Relaxed point defects in LiAu14Zn10In3 (P63/mmc)

Each is one defect in a periodic cell, named by the atoms that it adds and removes. Nearby atoms may have rearranged, and its site needn't be the most stable one. Unless it was free, the lattice is the bulk crystal's, which may come from another functional.

One interstitial H atom (Au84HIn18Li6Zn60), relaxed in r2SCAN with the lattice free:
169
Lattice="-0.0015 -7.6116 0.0015 6.5987 -3.8045 0.0013 0.0039 -0.0106 57.1145" pbc="T T T"
Au 2.188 -8.859 0.872
Au 6.582 -8.899 0.872
Au 4.398 -5.068 0.885
Zn 4.373 -10.13 1.742
Zn 6.592 -6.356 1.707
Zn 2.203 -6.329 1.74
Au 2.19 -3.792 2.739
Au 6.584 -3.807 2.679
Au 4.387 -7.59 2.774
Zn 2.19 -8.874 3.58
Zn 6.588 -8.869 3.577
Zn 4.381 -5.059 3.604
Au 6.587 -6.326 4.442
Au 4.427 -10.144 4.477
Au 2.137 -6.333 4.478
In 2.251 -3.826 5.832
In 0.017 -0.03 5.835
In 4.326 -7.646 5.858
H 6.248 -8.136 7.15
Au 0.033 -2.61 7.301
Au 4.394 -2.59 7.332
Au 2.334 -6.399 7.359
Zn 2.399 -8.854 8.462
Zn 4.448 -5.306 8.479
Zn 6.523 -8.926 8.678
Au 0.048 -0.111 8.702
Au 2.271 -3.852 8.888
Au 4.385 -7.637 9.792
Zn 2.047 -6.321 10.08
Zn 4.474 -2.696 10.066
Zn 0.131 -2.497 10.084
Au 4.398 -5.15 11.245
Au 2.245 -8.852 11.269
Au 6.527 -8.829 11.341
Zn 6.592 -3.811 11.641
Zn 2.204 -3.806 11.682
Zn 4.386 -7.605 12.47
Au 2.115 -6.287 12.858
Au 4.38 -2.646 12.855
Au 0.081 -2.472 12.88
In 2.221 -8.871 14.309
In 6.582 -8.861 14.319
In 4.405 -5.097 14.305
Au 2.115 -6.292 15.726
Au 4.423 -2.634 15.725
Au 0.101 -2.488 15.748
Zn 4.411 -7.61 16.218
Zn 0.012 -7.609 16.964
Zn 2.211 -3.803 16.955
Au 2.29 -8.832 17.331
Au 4.407 -5.154 17.325
Au 6.539 -8.836 17.36
Zn 2.09 -6.263 18.509
Zn 4.402 -2.68 18.505
Zn 0.139 -2.45 18.511
Au 4.411 -7.604 18.924
Au 0.007 -7.595 19.795
Au 2.209 -3.794 19.799
Zn 2.322 -8.799 20.11
Zn 6.493 -8.798 20.127
Zn 4.408 -5.195 20.107
Au 4.406 -10.066 21.225
Au 2.263 -6.36 21.226
Au 6.549 -6.356 21.223
In 4.405 -7.593 22.618
In 0.006 -7.591 22.712
In 2.208 -3.788 22.711
Au 4.402 -10.129 24.071
Au 2.209 -6.326 24.071
Au 0.005 -2.521 24.064
Zn 2.194 -8.87 24.922
Zn 0.014 -5.062 24.917
Zn 4.407 -5.047 24.919
Au 4.403 -7.596 25.74
Au 0.005 -7.594 25.816
Au 2.206 -3.791 25.821
Zn 4.405 -10.123 26.806
Zn 2.212 -6.335 26.806
Zn 6.593 -6.331 26.798
Au 2.204 -8.869 27.633
Au 0.002 -5.056 27.63
Au 4.402 -5.063 27.63
Li 0.002 -7.597 28.557
Li 4.401 -7.598 28.559
Li 2.204 -3.794 28.563
Au 4.401 -10.133 29.492
Au 2.203 -6.333 29.491
Au 6.599 -6.329 29.485
Zn 2.209 -8.865 30.319
Zn 6.592 -8.861 30.316
Zn 4.401 -5.074 30.316
Au 6.598 -11.406 31.3
Au 2.201 -3.797 31.304
Au 4.399 -7.602 31.381
Zn 4.399 -10.151 32.203
Zn 2.19 -6.331 32.202
Zn 0.009 -2.523 32.195
Au 2.2 -8.872 33.052
Au 6.596 -8.87 33.051
Au 4.4 -5.07 33.051
In 6.597 -11.409 34.407
In 2.197 -3.8 34.406
In 4.399 -7.605 34.5
Au 2.259 -8.841 35.895
Au 6.538 -8.839 35.897
Au 4.397 -5.133 35.894
Zn 4.397 -10.012 37.005
Zn 2.314 -6.404 37.011
Zn 6.478 -6.405 37.009
Au 6.598 -11.412 37.316
Au 2.197 -3.8 37.319
Au 4.395 -7.609 38.201
Zn 0.126 -5.146 38.609
Zn 4.399 -4.925 38.608
Zn 2.068 -1.338 38.608
Au 4.397 -10.063 39.779
Au 2.272 -6.384 39.787
Au 6.522 -6.384 39.784
Zn 6.596 -11.415 40.158
Zn 2.198 -3.803 40.156
Zn 4.397 -7.612 40.905
Au 0.088 -5.127 41.379
Au 4.397 -4.969 41.383
Au 2.11 -1.32 41.381
In 4.397 -10.122 42.815
In 2.221 -6.356 42.816
In 6.575 -6.358 42.814
Au 0.088 -5.13 44.245
Au 4.399 -4.977 44.248
Au 2.109 -1.324 44.247
Zn 4.398 -7.615 44.723
Zn 6.598 -11.421 45.47
Zn 2.199 -3.811 45.472
Au 4.398 -10.069 45.841
Au 2.272 -6.391 45.849
Au 6.525 -6.389 45.847
Zn 0.127 -5.157 47.019
Zn 4.397 -4.932 47.018
Zn 2.074 -1.351 47.02
Au 4.401 -7.619 47.425
Au 2.199 -3.818 48.317
Au 6.598 -3.816 48.311
Zn 4.397 -10.023 48.618
Zn 2.316 -6.425 48.624
Zn 6.483 -6.421 48.621
Au 2.257 -8.86 49.736
Au 6.537 -8.856 49.734
Au 4.399 -5.159 49.732
In 4.398 -7.625 51.134
In 2.199 -3.821 51.225
In 6.598 -3.822 51.219
Au 6.6 -8.899 52.577
Au 4.395 -5.085 52.58
Au 2.205 -1.282 52.58
Zn 0.012 -2.548 53.422
Zn 2.193 -6.348 53.452
Zn 4.395 -2.56 53.455
Au 4.404 -7.619 54.249
Au 6.597 -3.819 54.32
Au 2.197 -3.817 54.352
Zn 2.214 -8.873 55.308
Zn 6.579 -8.889 55.307
Zn 4.4 -5.097 55.315
Au 0.005 -2.549 56.137
Au 2.193 -6.342 56.168
Au 4.394 -2.549 56.169
Li 4.401 -7.614 57.073
Li 2.192 -3.81 57.098
Li 6.594 -3.823 57.059
